Relaxed crystal structures

Ag3RhF6 (C2/m), relaxed in r2SCAN:
{"group": "C2/m", "cell": {"a": 9.746, "b": 5.559, "c": 6.318, "beta": 126.3}, "sites": [["Ag", "2a", 0, 0, 0], ["Ag", "4i", 0.3005, 0, 0.8139], ["Rh", "2d", 0, 0.5, 0.5], ["F", "4i", 0.2717, 0, 0.4261], ["F", "8j", 0.0796, 0.2585, 0.7804]]}

GdAg18Rh5F36 (C2/m), relaxed in r2SCAN:
{"group": "C2/m", "cell": {"a": 9.795, "b": 16.899, "c": 12.631, "beta": 125.76}, "sites": [["Gd", "2a", 0, 0, 0], ["Rh", "4g", 0, 0.3336, 0], ["Rh", "2c", 0, 0, 0.5], ["Rh", "4h", 0, 0.334, 0.5], ["Ag", "4i", 0.5041, 0, 0.2502], ["Ag", "8j", -0.0027, 0.1753, 0.2503], ["Ag", "4i", 0.7985, 0, 0.1617], ["Ag", "4i", 0.7833, 0, 0.6432], ["Ag", "8j", 0.807, 0.3308, 0.1625], ["Ag", "8j", 0.796, 0.3356, 0.6557], ["F", "4i", 0.2518, 0, 0.0399], ["F", "4i", 0.231, 0, 0.5452], ["F", "8j", 0.2238, 0.3334, 0.0311], ["F", "8j", 0.2257, 0.3343, 0.5347], ["F", "8j", 0.0884, 0.0871, 0.1579], ["F", "8j", 0.0858, 0.2546, 0.1408], ["F", "8j", 0.0852, 0.4118, 0.1425], ["F", "8j", 0.0703, 0.0798, 0.6384], ["F", "8j", 0.0795, 0.2528, 0.6371], ["F", "8j", 0.0741, 0.4139, 0.6382]]}

GdAg24Rh7F48 (P-1), relaxed in r2SCAN:
{"group": "P-1", "cell": {"a": 11.555, "b": 11.348, "c": 12.602, "alpha": 121.44, "beta": 121.93, "gamma": 57.75}, "sites": [["Gd", "1a", 0, 0, 0], ["Rh", "1e", 0.5, 0.5, 0], ["Rh", "1f", 0.5, 0, 0.5], ["Rh", "1g", 0, 0.5, 0.5], ["Rh", "1d", 0.5, 0, 0], ["Rh", "1c", 0, 0.5, 0], ["Rh", "1b", 0, 0, 0.5], ["Rh", "1h", 0.5, 0.5, 0.5], ["Ag", "2i", 0.1998, 0.2904, 0.2429], ["Ag", "2i", 0.7196, 0.8001, 0.2638], ["Ag", "2i", 0.7835, 0.2137, 0.252], ["Ag", "2i", 0.3024, 0.7018, 0.2465], ["Ag", "2i", 0.4017, 0.3757, 0.1299], ["Ag", "2i", 0.8996, 0.8855, 0.1481], ["Ag", "2i", 0.8896, 0.3901, 0.6421], ["Ag", "2i", 0.4069, 0.8742, 0.6342], ["Ag", "2i", 0.875, 0.4191, 0.1401], ["Ag", "2i", 0.405, 0.8995, 0.1511], ["Ag", "2i", 0.3738, 0.4003, 0.6255], ["Ag", "2i", 0.8875, 0.8946, 0.6336], ["F", "2i", 0.1652, 0.0833, 0.0522], ["F", "2i", 0.9021, 0.2031, 0.1436], ["F", "2i", 0.1379, 0.9164, 0.1691], ["F", "2i", 0.6291, 0.6081, 0.0688], ["F", "2i", 0.3659, 0.6801, 0.0895], ["F", "2i", 0.6036, 0.4362, 0.1573], ["F", "2i", 0.6436, 0.0814, 0.5493], ["F", "2i", 0.4149, 0.179, 0.6318], ["F", "2i", 0.6259, 0.917, 0.6472], ["F", "2i", 0.1322, 0.5958, 0.55], ["F", "2i", 0.8852, 0.6768, 0.61], ["F", "2i", 0.1346, 0.4209, 0.6496], ["F", "2i", 0.5948, 0.1343, 0.0511], ["F", "2i", 0.6787, 0.8814, 0.1082], ["F", "2i", 0.4346, 0.132, 0.1554], ["F", "2i", 0.0791, 0.6465, 0.0487], ["F", "2i", 0.1833, 0.4112, 0.1285], ["F", "2i", 0.9248, 0.625, 0.1499], ["F", "2i", 0.0713, 0.1542, 0.5525], ["F", "2i", 0.1835, 0.9112, 0.6285], ["F", "2i", 0.9204, 0.1216, 0.6462], ["F", "2i", 0.6064, 0.6294, 0.5656], ["F", "2i", 0.6734, 0.3731, 0.6039], ["F", "2i", 0.4271, 0.6197, 0.651]]}

GdAg24InRh6F48 (P-1), relaxed in r2SCAN:
{"group": "P-1", "cell": {"a": 11.617, "b": 11.342, "c": 12.638, "alpha": 121.47, "beta": 121.87, "gamma": 57.74}, "sites": [["Gd", "1a", 0, 0, 0], ["In", "1e", 0.5, 0.5, 0], ["Rh", "1f", 0.5, 0, 0.5], ["Rh", "1g", 0, 0.5, 0.5], ["Rh", "1d", 0.5, 0, 0], ["Rh", "1c", 0, 0.5, 0], ["Rh", "1b", 0, 0, 0.5], ["Rh", "1h", 0.5, 0.5, 0.5], ["Ag", "2i", 0.2121, 0.2936, 0.2497], ["Ag", "2i", 0.7171, 0.7945, 0.2561], ["Ag", "2i", 0.7886, 0.2104, 0.2491], ["Ag", "2i", 0.2966, 0.7057, 0.246], ["Ag", "2i", 0.4051, 0.3794, 0.1394], ["Ag", "2i", 0.9036, 0.8814, 0.1459], ["Ag", "2i", 0.8922, 0.3847, 0.639], ["Ag", "2i", 0.3988, 0.8817, 0.6376], ["Ag", "2i", 0.8955, 0.4214, 0.1558], ["Ag", "2i", 0.4046, 0.9141, 0.157], ["Ag", "2i", 0.3775, 0.397, 0.6269], ["Ag", "2i", 0.8814, 0.8924, 0.627], ["F", "2i", 0.1632, 0.0888, 0.0584], ["F", "2i", 0.8896, 0.2059, 0.1317], ["F", "2i", 0.1251, 0.9214, 0.1714], ["F", "2i", 0.6493, 0.5932, 0.0639], ["F", "2i", 0.3791, 0.6952, 0.108], ["F", "2i", 0.6109, 0.4289, 0.1621], ["F", "2i", 0.6385, 0.0853, 0.546], ["F", "2i", 0.4142, 0.1756, 0.6323], ["F", "2i", 0.6361, 0.9125, 0.6434], ["F", "2i", 0.1339, 0.5911, 0.5464], ["F", "2i", 0.9035, 0.6736, 0.6256], ["F", "2i", 0.1411, 0.4122, 0.6428], ["F", "2i", 0.5884, 0.1374, 0.0465], ["F", "2i", 0.6811, 0.8933, 0.1155], ["F", "2i", 0.4351, 0.1341, 0.1553], ["F", "2i", 0.0825, 0.6413, 0.0441], ["F", "2i", 0.1838, 0.4038, 0.1216], ["F", "2i", 0.9316, 0.6309, 0.1535], ["F", "2i", 0.0804, 0.1484, 0.5563], ["F", "2i", 0.1791, 0.902, 0.6238], ["F", "2i", 0.9193, 0.125, 0.6451], ["F", "2i", 0.5901, 0.6413, 0.5591], ["F", "2i", 0.6752, 0.3918, 0.6183], ["F", "2i", 0.4199, 0.6241, 0.6458]]}

GdAg18Rh5F36 (P-1), relaxed in r2SCAN:
{"group": "P-1", "cell": {"a": 9.999, "b": 9.816, "c": 9.788, "alpha": 115.81, "beta": 81.52, "gamma": 84.52}, "sites": [["Gd", "1a", 0, 0, 0], ["Rh", "2i", 0.0042, 0.3188, 0.6528], ["Rh", "1h", 0.5, 0.5, 0.5], ["Rh", "2i", 0.51, 0.8196, 0.1568], ["Ag", "2i", 0.234, 0.2834, 0.2168], ["Ag", "2i", 0.2505, 0.6124, 0.8885], ["Ag", "2i", 0.2702, 0.9508, 0.5665], ["Ag", "2i", 0.637, 0.1305, 0.1423], ["Ag", "2i", 0.6471, 0.4625, 0.8001], ["Ag", "2i", 0.6431, 0.8035, 0.4979], ["Ag", "2i", 0.1469, 0.6364, 0.6199], ["Ag", "2i", 0.1646, 0.9679, 0.3175], ["Ag", "2i", 0.1466, 0.3412, 0.9648], ["F", "2i", 0.1928, 0.025, 0.0886], ["F", "2i", 0.9653, 0.2449, 0.0505], ["F", "2i", 0.8708, 0.0971, 0.2365], ["F", "2i", 0.1817, 0.3644, 0.715], ["F", "2i", 0.9571, 0.5253, 0.6655], ["F", "2i", 0.9108, 0.3988, 0.8731], ["F", "2i", 0.1753, 0.7232, 0.4052], ["F", "2i", 0.9497, 0.889, 0.3635], ["F", "2i", 0.9, 0.7642, 0.568], ["F", "2i", 0.6735, 0.5725, 0.5515], ["F", "2i", 0.4515, 0.509, 0.7072], ["F", "2i", 0.4032, 0.716, 0.5871], ["F", "2i", 0.6898, 0.8853, 0.18], ["F", "2i", 0.4705, 0.8515, 0.374], ["F", "2i", 0.4224, 0.0375, 0.2374], ["F", "2i", 0.671, 0.2449, 0.869], ["F", "2i", 0.451, 0.2126, 0.0602], ["F", "2i", 0.3966, 0.3972, 0.9258]]}

GdAg24AlRh6F48 (P-1), relaxed in r2SCAN:
{"group": "P-1", "cell": {"a": 10.48, "b": 11.071, "c": 10.37, "alpha": 90.54, "beta": 105.56, "gamma": 105.8}, "sites": [["Gd", "1a", 0, 0, 0], ["Al", "1c", 0, 0.5, 0], ["Rh", "2i", 0.0024, 0.2502, 0.5047], ["Rh", "2i", 0.4987, 0.8742, 0.2529], ["Rh", "2i", 0.5029, 0.3773, 0.2467], ["Ag", "2i", 0.2528, 0.1085, 0.3748], ["Ag", "2i", 0.252, 0.6016, 0.3816], ["Ag", "2i", 0.2423, 0.3605, 0.8737], ["Ag", "2i", 0.2554, 0.8523, 0.8754], ["Ag", "2i", 0.6451, 0.1523, 0.4623], ["Ag", "2i", 0.6446, 0.65, 0.464], ["Ag", "2i", 0.6503, 0.4052, 0.9525], ["Ag", "2i", 0.6381, 0.8966, 0.9667], ["Ag", "2i", 0.1476, 0.0454, 0.7048], ["Ag", "2i", 0.1442, 0.5531, 0.7177], ["Ag", "2i", 0.1549, 0.3087, 0.22], ["Ag", "2i", 0.1464, 0.7859, 0.2188], ["F", "2i", 0.1995, 0.0149, 0.1507], ["F", "2i", 0.9592, 0.1445, 0.1185], ["F", "2i", 0.8923, 0.8587, 0.1137], ["F", "2i", 0.1555, 0.5214, 0.1408], ["F", "2i", 0.9595, 0.6278, 0.0745], ["F", "2i", 0.8989, 0.3885, 0.087], ["F", "2i", 0.1813, 0.2704, 0.642], ["F", "2i", 0.9612, 0.3782, 0.6092], ["F", "2i", 0.9032, 0.1218, 0.6036], ["F", "2i", 0.1755, 0.769, 0.6355], ["F", "2i", 0.9544, 0.8795, 0.5945], ["F", "2i", 0.9011, 0.6201, 0.5952], ["F", "2i", 0.6747, 0.9446, 0.3958], ["F", "2i", 0.4568, 0.7206, 0.3479], ["F", "2i", 0.4013, 0.9502, 0.3562], ["F", "2i", 0.6811, 0.4472, 0.3871], ["F", "2i", 0.4612, 0.2255, 0.3442], ["F", "2i", 0.4046, 0.4538, 0.35], ["F", "2i", 0.6778, 0.1972, 0.89], ["F", "2i", 0.4586, 0.9725, 0.8423], ["F", "2i", 0.4015, 0.2011, 0.8482], ["F", "2i", 0.6764, 0.6919, 0.8923], ["F", "2i", 0.4557, 0.4701, 0.8499], ["F", "2i", 0.3986, 0.6987, 0.8562]]}

GdAg24AlRh6F48 (P-1), relaxed in r2SCANh:
{"group": "P-1", "cell": {"a": 10.429, "b": 11.14, "c": 10.358, "alpha": 90.72, "beta": 104.63, "gamma": 105.93}, "sites": [["Gd", "1a", 0, 0, 0], ["Al", "1c", 0, 0.5, 0], ["Rh", "2i", 0.0023, 0.2509, 0.506], ["Rh", "2i", 0.4989, 0.8738, 0.2521], ["Rh", "2i", 0.5002, 0.3776, 0.247], ["Ag", "2i", 0.2512, 0.1011, 0.3735], ["Ag", "2i", 0.253, 0.5994, 0.3846], ["Ag", "2i", 0.2456, 0.3567, 0.8743], ["Ag", "2i", 0.2537, 0.8435, 0.8741], ["Ag", "2i", 0.6392, 0.1493, 0.4584], ["Ag", "2i", 0.6419, 0.6523, 0.4628], ["Ag", "2i", 0.6495, 0.4043, 0.9514], ["Ag", "2i", 0.6333, 0.8958, 0.9636], ["Ag", "2i", 0.1429, 0.0457, 0.6997], ["Ag", "2i", 0.1439, 0.5517, 0.7129], ["Ag", "2i", 0.148, 0.3127, 0.2142], ["Ag", "2i", 0.1412, 0.7829, 0.2134], ["F", "2i", 0.1981, 0.0122, 0.1481], ["F", "2i", 0.9587, 0.1425, 0.1203], ["F", "2i", 0.8918, 0.8595, 0.1142], ["F", "2i", 0.1526, 0.5275, 0.1416], ["F", "2i", 0.9536, 0.6269, 0.0674], ["F", "2i", 0.8979, 0.3907, 0.0888], ["F", "2i", 0.1794, 0.2697, 0.6412], ["F", "2i", 0.961, 0.376, 0.6132], ["F", "2i", 0.9024, 0.1224, 0.6038], ["F", "2i", 0.174, 0.7662, 0.6319], ["F", "2i", 0.9539, 0.8761, 0.5952], ["F", "2i", 0.9002, 0.619, 0.5923], ["F", "2i", 0.6726, 0.9438, 0.3942], ["F", "2i", 0.4557, 0.7225, 0.3479], ["F", "2i", 0.4011, 0.9503, 0.355], ["F", "2i", 0.6757, 0.4502, 0.386], ["F", "2i", 0.4598, 0.229, 0.3471], ["F", "2i", 0.3982, 0.4523, 0.3476], ["F", "2i", 0.6754, 0.1973, 0.8895], ["F", "2i", 0.4564, 0.9751, 0.8439], ["F", "2i", 0.401, 0.202, 0.8484], ["F", "2i", 0.6761, 0.6942, 0.8909], ["F", "2i", 0.459, 0.4727, 0.8516], ["F", "2i", 0.3978, 0.6969, 0.8534]]}

EuAg23MgRh7F48 (P1), relaxed in r2SCAN:
{"group": "P1", "cell": {"a": 10.404, "b": 11.102, "c": 10.178, "alpha": 86.5, "beta": 104.45, "gamma": 105.9}, "sites": [["Eu", "1a", 0.6191, 0.3747, 0.9251], ["Mg", "1a", -0.0239, 0.4927, -0.0102], ["Rh", "1a", -0.0136, -0.0028, -0.0066], ["Rh", "1a", 0.0111, 0.2577, 0.5092], ["Rh", "1a", 0.0103, 0.7615, 0.5071], ["Rh", "1a", 0.5, 0.8754, 0.2583], ["Rh", "1a", 0.5002, 0.1187, 0.7503], ["Rh", "1a", 0.4976, 0.3732, 0.2326], ["Rh", "1a", 0.4911, 0.6139, 0.7467], ["Ag", "1a", 0.2564, 0.1022, 0.3571], ["Ag", "1a", 0.7547, 0.8986, 0.6184], ["Ag", "1a", 0.2581, 0.6085, 0.3621], ["Ag", "1a", 0.7438, 0.4121, 0.5819], ["Ag", "1a", 0.2228, 0.3513, 0.8766], ["Ag", "1a", 0.7303, 0.6534, 0.1323], ["Ag", "1a", 0.2543, 0.835, 0.9098], ["Ag", "1a", 0.7503, 0.1462, 0.1566], ["Ag", "1a", 0.6534, 0.161, 0.4483], ["Ag", "1a", 0.3711, 0.8633, 0.565], ["Ag", "1a", 0.6481, 0.6642, 0.4363], ["Ag", "1a", 0.3608, 0.3578, 0.5321], ["Ag", "1a", 0.3238, 0.5775, 0.0651], ["Ag", "1a", 0.6262, 0.8701, 0.9518], ["Ag", "1a", 0.3457, 0.0752, 0.0561], ["Ag", "1a", 0.1536, 0.0299, 0.723], ["Ag", "1a", 0.886, 0.9647, 0.2973], ["Ag", "1a", 0.1424, 0.5555, 0.7123], ["Ag", "1a", 0.9052, 0.4883, 0.286], ["Ag", "1a", 0.1246, 0.296, 0.2058], ["Ag", "1a", 0.8531, 0.7028, 0.8035], ["Ag", "1a", 0.0887, 0.7635, 0.197], ["Ag", "1a", 0.8603, 0.2179, 0.7887], ["F", "1a", 0.1504, -0.0072, 0.1429], ["F", "1a", 0.8198, 0.9935, 0.8474], ["F", "1a", 0.9472, 0.1217, 0.0982], ["F", "1a", 0.0314, 0.8751, 0.8898], ["F", "1a", 0.8611, 0.8698, 0.084], ["F", "1a", 0.1107, 0.1237, 0.9041], ["F", "1a", 0.1205, 0.5129, 0.1617], ["F", "1a", 0.8153, 0.4559, 0.8286], ["F", "1a", 0.9171, 0.6313, 0.0469], ["F", "1a", 0.0373, 0.3519, 0.9496], ["F", "1a", 0.8338, 0.3804, 0.0817], ["F", "1a", 0.1058, 0.6175, 0.9061], ["F", "1a", 0.1771, 0.252, 0.6517], ["F", "1a", 0.852, 0.738, 0.3463], ["F", "1a", 0.9683, 0.3763, 0.6198], ["F", "1a", 0.0606, 0.6156, 0.4539], ["F", "1a", 0.8857, 0.1266, 0.5936], ["F", "1a", 0.1366, 0.8718, 0.4044], ["F", "1a", 0.1686, 0.7919, 0.6676], ["F", "1a", 0.846, 0.2672, 0.3633], ["F", "1a", 0.9577, 0.9067, 0.559], ["F", "1a", 0.0534, 0.1396, 0.3982], ["F", "1a", 0.8799, 0.6445, 0.6001], ["F", "1a", 0.1345, 0.3888, 0.4216], ["F", "1a", 0.6852, 0.9596, 0.3707], ["F", "1a", 0.3321, 0.0762, 0.6006], ["F", "1a", 0.4665, 0.769, 0.416], ["F", "1a", 0.5621, 0.2939, 0.6868], ["F", "1a", 0.4324, 1.0049, 0.3249], ["F", "1a", 0.5957, 0.0523, 0.6387], ["F", "1a", 0.6808, 0.469, 0.3419], ["F", "1a", 0.325, 0.6157, 0.6041], ["F", "1a", 0.4747, 0.2662, 0.3921], ["F", "1a", 0.5769, 0.7899, 0.7099], ["F", "1a", 0.4131, 0.4839, 0.3082], ["F", "1a", 0.5695, 0.549, 0.6153], ["F", "1a", 0.6683, 0.1702, 0.9032], ["F", "1a", 0.3133, 0.7888, 0.1488], ["F", "1a", 0.4379, 0.9478, 0.8177], ["F", "1a", 0.5382, -0.018, 0.1016], ["F", "1a", 0.41, 0.1909, 0.8668], ["F", "1a", 0.5666, 0.745, 0.1903], ["F", "1a", 0.6577, 0.6056, 0.8906], ["F", "1a", 0.3153, 0.2788, 0.1243], ["F", "1a", 0.4115, 0.4354, 0.7893], ["F", "1a", 0.5214, 0.4806, 0.0721], ["F", "1a", 0.4135, 0.6775, 0.8799], ["F", "1a", 0.5765, 0.2633, 0.144]]}

GdAg24AlRh6F48 (P1), relaxed in r2SCAN:
{"group": "P1", "cell": {"a": 10.444, "b": 11.15, "c": 10.027, "alpha": 87.26, "beta": 103.36, "gamma": 104.2}, "sites": [["Gd", "1a", 0.6106, 0.3516, 0.9112], ["Al", "1a", 0.4948, 0.1069, 0.7397], ["Rh", "1a", 0.9932, 0.9999, 0.9987], ["Rh", "1a", 0.0117, 0.2594, 0.5081], ["Rh", "1a", 0.0039, 0.7592, 0.5086], ["Rh", "1a", 0.5045, 0.8821, 0.2628], ["Rh", "1a", 0.5017, 0.3699, 0.2244], ["Rh", "1a", 0.5023, 0.6043, 0.7506], ["Ag", "1a", 0.9727, 0.5201, 0.9354], ["Ag", "1a", 0.2655, 0.1115, 0.3619], ["Ag", "1a", 0.7431, 0.9076, 0.6064], ["Ag", "1a", 0.2755, 0.6101, 0.385], ["Ag", "1a", 0.7371, 0.4198, 0.5573], ["Ag", "1a", 0.2319, 0.3554, 0.8782], ["Ag", "1a", 0.7083, 0.6663, 0.111], ["Ag", "1a", 0.2748, 0.8541, 0.9129], ["Ag", "1a", 0.7479, 0.1404, 0.1579], ["Ag", "1a", 0.6599, 0.165, 0.4504], ["Ag", "1a", 0.357, 0.8574, 0.5636], ["Ag", "1a", 0.6487, 0.6561, 0.4328], ["Ag", "1a", 0.3545, 0.3462, 0.5289], ["Ag", "1a", 0.3362, 0.5794, 0.078], ["Ag", "1a", 0.6372, 0.8804, 0.9457], ["Ag", "1a", 0.3442, 0.0799, 0.0605], ["Ag", "1a", 0.1493, 0.0261, 0.7161], ["Ag", "1a", 0.9003, 0.9662, 0.3064], ["Ag", "1a", 0.1254, 0.55, 0.7065], ["Ag", "1a", 0.9213, 0.4883, 0.2626], ["Ag", "1a", 0.1068, 0.3138, 0.1951], ["Ag", "1a", 0.8564, 0.7203, 0.8201], ["Ag", "1a", 0.1003, 0.7606, 0.1972], ["Ag", "1a", 0.8736, 0.2137, 0.8034], ["F", "1a", 0.1495, 0.999, 0.1546], ["F", "1a", 0.8336, 0.9905, 0.8432], ["F", "1a", 0.9439, 0.1296, 0.091], ["F", "1a", 0.0456, 0.8704, 0.9086], ["F", "1a", 0.8622, 0.8828, 0.0875], ["F", "1a", 0.1237, 0.1171, 0.9104], ["F", "1a", 0.1389, 0.5375, 0.1803], ["F", "1a", 0.7762, 0.3987, 0.7935], ["F", "1a", 0.9043, 0.6476, 0.0686], ["F", "1a", 0.0526, 0.3423, 0.9561], ["F", "1a", 0.7971, 0.3663, 0.0684], ["F", "1a", 0.1764, 0.6472, 0.9109], ["F", "1a", 0.173, 0.2486, 0.6526], ["F", "1a", 0.8478, 0.7332, 0.3474], ["F", "1a", 0.9637, 0.3763, 0.62], ["F", "1a", 0.0566, 0.6128, 0.4543], ["F", "1a", 0.8832, 0.1304, 0.5869], ["F", "1a", 0.1281, 0.8685, 0.406], ["F", "1a", 0.1608, 0.7938, 0.668], ["F", "1a", 0.8521, 0.2722, 0.36], ["F", "1a", 0.9528, 0.9064, 0.5626], ["F", "1a", 0.0596, 0.1431, 0.3948], ["F", "1a", 0.8766, 0.6494, 0.6101], ["F", "1a", 0.1393, 0.3893, 0.4277], ["F", "1a", 0.69, 0.965, 0.3657], ["F", "1a", 0.3408, 0.0745, 0.609], ["F", "1a", 0.477, 0.7822, 0.4278], ["F", "1a", 0.5401, 0.265, 0.6809], ["F", "1a", 0.4411, 0.019, 0.325], ["F", "1a", 0.587, 0.051, 0.6386], ["F", "1a", 0.6873, 0.4603, 0.3208], ["F", "1a", 0.3347, 0.631, 0.6287], ["F", "1a", 0.4844, 0.2732, 0.392], ["F", "1a", 0.6018, 0.7736, 0.7211], ["F", "1a", 0.4315, 0.492, 0.304], ["F", "1a", 0.5466, 0.5332, 0.5936], ["F", "1a", 0.6471, 0.1542, 0.8812], ["F", "1a", 0.3211, 0.8013, 0.1582], ["F", "1a", 0.4468, 0.957, 0.8099], ["F", "1a", 0.5381, 0.98, 0.0989], ["F", "1a", 0.4156, 0.1772, 0.8548], ["F", "1a", 0.5645, 0.7424, 0.202], ["F", "1a", 0.6685, 0.5689, 0.873], ["F", "1a", 0.3154, 0.282, 0.1332], ["F", "1a", 0.4153, 0.4276, 0.7869], ["F", "1a", 0.5251, 0.4649, 0.0553], ["F", "1a", 0.4641, 0.6774, 0.9084], ["F", "1a", 0.5623, 0.2473, 0.1267]]}

GdAg24AlRh6F48 (P1), relaxed in r2SCAN:
{"group": "P1", "cell": {"a": 10.563, "b": 11.063, "c": 10.353, "alpha": 89.61, "beta": 105.68, "gamma": 106.8}, "sites": [["Gd", "1a", -0.0012, -0.0021, 0.0013], ["Al", "1a", 0.5034, 0.8739, 0.2513], ["Rh", "1a", 0.0023, 0.5062, 0.0017], ["Rh", "1a", 0.0011, 0.2491, 0.503], ["Rh", "1a", 0.0026, 0.75, 0.4932], ["Rh", "1a", 0.5003, 0.1249, 0.7507], ["Rh", "1a", 0.5014, 0.3749, 0.2502], ["Rh", "1a", 0.4986, 0.6216, 0.7478], ["Ag", "1a", 0.2487, 0.1061, 0.3757], ["Ag", "1a", 0.7482, 0.8943, 0.6221], ["Ag", "1a", 0.2655, 0.6037, 0.3894], ["Ag", "1a", 0.7478, 0.3943, 0.618], ["Ag", "1a", 0.2476, 0.3611, 0.8766], ["Ag", "1a", 0.7531, 0.6384, 0.1199], ["Ag", "1a", 0.2519, 0.8523, 0.8757], ["Ag", "1a", 0.7462, 0.1452, 0.126], ["Ag", "1a", 0.6445, 0.1469, 0.4586], ["Ag", "1a", 0.3576, 0.8555, 0.5325], ["Ag", "1a", 0.6413, 0.6542, 0.4568], ["Ag", "1a", 0.3542, 0.3449, 0.5374], ["Ag", "1a", 0.6465, 0.3991, 0.9571], ["Ag", "1a", 0.3587, 0.6024, 0.0461], ["Ag", "1a", 0.637, 0.8938, 0.9658], ["Ag", "1a", 0.3698, 0.098, 0.045], ["Ag", "1a", 0.1454, 0.0432, 0.7084], ["Ag", "1a", 0.85, 0.9523, 0.3026], ["Ag", "1a", 0.1446, 0.5505, 0.7124], ["Ag", "1a", 0.8562, 0.4552, 0.2924], ["Ag", "1a", 0.1549, 0.3082, 0.2209], ["Ag", "1a", 0.8414, 0.6946, 0.7653], ["Ag", "1a", 0.1685, 0.7872, 0.2279], ["Ag", "1a", 0.8507, 0.21, 0.7788], ["F", "1a", 0.196, 0.0088, 0.1532], ["F", "1a", 0.8036, 0.9855, 0.8449], ["F", "1a", 0.9596, 0.1473, 0.1111], ["F", "1a", 0.0371, 0.8569, 0.8785], ["F", "1a", 0.8696, 0.8635, 0.1073], ["F", "1a", 0.1093, 0.1407, 0.8876], ["F", "1a", 0.1738, 0.5283, 0.1507], ["F", "1a", 0.831, 0.4835, 0.8524], ["F", "1a", 0.9641, 0.6469, 0.0863], ["F", "1a", 0.0418, 0.3668, 0.917], ["F", "1a", 0.8858, 0.3851, 0.0959], ["F", "1a", 0.1199, 0.6271, 0.908], ["F", "1a", 0.178, 0.2675, 0.642], ["F", "1a", 0.8224, 0.7235, 0.3564], ["F", "1a", 0.9595, 0.3753, 0.6065], ["F", "1a", 0.0501, 0.625, 0.394], ["F", "1a", 0.8981, 0.1177, 0.5996], ["F", "1a", 0.0969, 0.8812, 0.3903], ["F", "1a", 0.181, 0.7745, 0.6331], ["F", "1a", 0.8246, 0.2319, 0.3628], ["F", "1a", 0.9539, 0.8768, 0.5886], ["F", "1a", 0.0429, 0.1212, 0.4025], ["F", "1a", 0.9111, 0.6171, 0.5964], ["F", "1a", 0.1008, 0.381, 0.4047], ["F", "1a", 0.661, 0.9317, 0.3885], ["F", "1a", 0.3231, 0.0565, 0.6088], ["F", "1a", 0.4575, 0.7267, 0.3292], ["F", "1a", 0.543, 0.2799, 0.655], ["F", "1a", 0.4161, 0.9434, 0.3451], ["F", "1a", 0.5912, 0.0482, 0.6431], ["F", "1a", 0.6782, 0.4485, 0.3909], ["F", "1a", 0.3184, 0.5453, 0.6134], ["F", "1a", 0.4589, 0.2226, 0.3507], ["F", "1a", 0.5344, 0.7686, 0.6389], ["F", "1a", 0.4037, 0.4523, 0.3503], ["F", "1a", 0.5927, 0.5446, 0.6432], ["F", "1a", 0.6785, 0.1943, 0.891], ["F", "1a", 0.3447, 0.817, 0.1159], ["F", "1a", 0.4584, 0.9711, 0.8491], ["F", "1a", 0.5493, 0.0213, 0.1737], ["F", "1a", 0.4062, 0.1998, 0.8562], ["F", "1a", 0.5927, 0.8054, 0.1605], ["F", "1a", 0.679, 0.6964, 0.8825], ["F", "1a", 0.3236, 0.3021, 0.1108], ["F", "1a", 0.4607, 0.4723, 0.8533], ["F", "1a", 0.5448, 0.5283, 0.1512], ["F", "1a", 0.4042, 0.6993, 0.8505], ["F", "1a", 0.5993, 0.2975, 0.1512]]}
